Relaxed crystal structures

ZnB2Se4 (I-4), relaxed in r2SCAN+rVV10:
{"group": "I-4", "cell": {"a": 5.27, "c": 9.302}, "sites": [["Zn", "2a", 0, 0, 0], ["B", "2b", 0, 0, 0.5], ["B", "2c", 0, 0.5, 0.25], ["Se", "8g", 0.2671, 0.2909, 0.1358]]}
